Relaxed structures: Fm-3m CaSe(100) on Ibam SiSe2(110)

4 cells of CaSe(100) on 2 of SiSe2(110), with [001] along [001]; the film is strained by −1.2% and −4.1% in the plane and +1.0% along its normal. The learned potential PET-MAD placed the film on the substrate, for up to three pairs of terminations. DFT then relaxed up to 6 Å on each side of the interface, with the rest of the substrate held and the rest of the film rigid, and the same atoms of each slab alone.

The interface (28 Ca, 60 Se and 16 Si atoms), relaxed in r2SCAN+rVV10:
104
Lattice="5.8508 0 0 0 11.3601 0 0 0 53.76" pbc="T T F"
Se 5.833 3.573 7.045
Se 2.908 9.253 7.045
Se 2.906 5.561 8.385
Se 5.831 11.241 8.385
Si 1.444 3.853 8.769
Si 4.37 3.853 8.768
Si 1.444 9.533 8.768
Si 4.37 9.533 8.769
Se 2.905 2.138 9.12
Se 5.83 7.819 9.12
Se 5.833 4.134 10.496
Se 2.908 9.814 10.496
Se 0 0.337 12.165
Se 2.925 6.017 12.165
Se 2.925 2.368 13.431
Se 0 8.048 13.431
Si 1.463 0.674 13.886
Si 4.388 0.674 13.886
Si 1.463 6.354 13.886
Si 4.388 6.354 13.886
Se 0 4.661 14.342
Se 2.925 10.341 14.342
Se 0 1.011 15.608
Se 2.925 6.691 15.608
Se 2.925 2.84 17.264
Se 0 8.52 17.264
Se 0 4.871 18.529
Se 2.925 10.551 18.529
Si 1.463 3.177 18.985
Si 4.388 3.177 18.985
Si 1.463 8.857 18.985
Si 4.388 8.857 18.985
Se 0 1.484 19.441
Se 2.925 7.164 19.441
Se 2.925 3.514 20.706
Se 0 9.194 20.706
Se 1.072 1.787 23.268
Se 4.753 5.06 23.263
Se 1.818 7.467 23.269
Se 3.987 10.739 23.258
Si 2.534 0.582 24.523
Si 5.462 0.577 24.514
Si 0.356 6.263 24.527
Si 3.279 6.259 24.517
Se 4.009 1.897 25.681
Se 1.812 4.931 25.676
Se 4.732 7.58 25.685
Se 1.077 10.609 25.671
Se 1.419 2.004 28.689
Se 4.377 4.802 28.69
Se 1.451 7.684 28.69
Se 4.343 10.482 28.689
Ca 4.346 1.962 28.832
Ca 1.45 4.843 28.83
Ca 4.374 7.642 28.833
Ca 1.42 10.523 28.829
Ca 1.43 1.988 31.705
Se 4.355 1.976 31.746
Se 1.439 4.828 31.746
Ca 4.365 4.816 31.705
Ca 1.439 7.668 31.705
Se 4.364 7.656 31.747
Se 1.429 10.508 31.745
Ca 4.355 10.496 31.705
Se 1.434 1.982 34.706
Ca 4.36 1.982 34.706
Ca 1.434 4.822 34.706
Se 4.36 4.822 34.706
Se 1.434 7.662 34.706
Ca 4.36 7.662 34.706
Ca 1.434 10.502 34.706
Se 4.36 10.502 34.706
Ca 1.434 1.982 37.696
Se 4.36 1.982 37.696
Se 1.434 4.822 37.696
Ca 4.36 4.822 37.696
Ca 1.434 7.662 37.696
Se 4.36 7.662 37.696
Se 1.434 10.502 37.696
Ca 4.36 10.502 37.696
Se 1.434 1.982 40.687
Ca 4.36 1.982 40.687
Ca 1.434 4.822 40.687
Se 4.36 4.822 40.687
Se 1.434 7.662 40.687
Ca 4.36 7.662 40.687
Ca 1.434 10.502 40.687
Se 4.36 10.502 40.687
Se 4.362 1.985 43.647
Se 1.436 4.825 43.647
Se 4.362 7.665 43.647
Se 1.436 10.505 43.647
Ca 1.44 1.985 43.686
Ca 4.366 4.825 43.686
Ca 1.44 7.665 43.686
Ca 4.366 10.505 43.686
Ca 4.363 1.986 46.566
Ca 1.438 4.826 46.566
Ca 4.363 7.666 46.566
Ca 1.438 10.505 46.566
Se 1.438 1.986 46.691
Se 4.364 4.826 46.691
Se 1.438 7.666 46.691
Se 4.364 10.506 46.691

The strained slab of Fm-3m CaSe(100) alone (28 Ca and 28 Se atoms), relaxed in r2SCAN+rVV10:
56
Lattice="5.8508 0 0 0 11.3601 0 0 0 32" pbc="T T F"
Se 1.432 1.979 7.009
Se 4.356 4.818 7.01
Se 1.431 7.657 7.01
Se 4.356 10.497 7.011
Ca 4.359 1.977 7.131
Ca 1.431 4.817 7.131
Ca 4.358 7.657 7.131
Ca 1.433 10.498 7.132
Ca 1.429 1.976 10.006
Se 4.356 1.977 10.048
Se 1.43 4.817 10.047
Ca 4.357 4.816 10.004
Ca 1.43 7.656 10.005
Se 4.356 7.658 10.048
Se 1.43 10.497 10.049
Ca 4.356 10.496 10.005
Se 1.429 1.976 13.006
Ca 4.355 1.976 13.006
Ca 1.429 4.816 13.006
Se 4.355 4.816 13.006
Se 1.429 7.656 13.006
Ca 4.355 7.656 13.006
Ca 1.429 10.496 13.006
Se 4.355 10.496 13.006
Ca 1.429 1.976 15.996
Se 4.355 1.976 15.996
Se 1.429 4.816 15.996
Ca 4.355 4.816 15.996
Ca 1.429 7.656 15.996
Se 4.355 7.656 15.996
Se 1.429 10.496 15.996
Ca 4.355 10.496 15.996
Se 1.429 1.976 18.986
Ca 4.355 1.976 18.986
Ca 1.429 4.816 18.986
Se 4.355 4.816 18.986
Se 1.429 7.656 18.986
Ca 4.355 7.656 18.986
Ca 1.429 10.496 18.986
Se 4.355 10.496 18.986
Se 4.357 1.979 21.947
Se 1.431 4.819 21.947
Se 4.357 7.659 21.947
Se 1.431 10.499 21.947
Ca 1.435 1.978 21.986
Ca 4.361 4.818 21.986
Ca 1.435 7.658 21.986
Ca 4.361 10.498 21.986
Ca 4.359 1.979 24.866
Ca 1.433 4.819 24.866
Ca 4.359 7.659 24.866
Ca 1.433 10.499 24.866
Se 1.433 1.98 24.991
Se 4.359 4.819 24.991
Se 1.433 7.66 24.991
Se 4.359 10.5 24.991
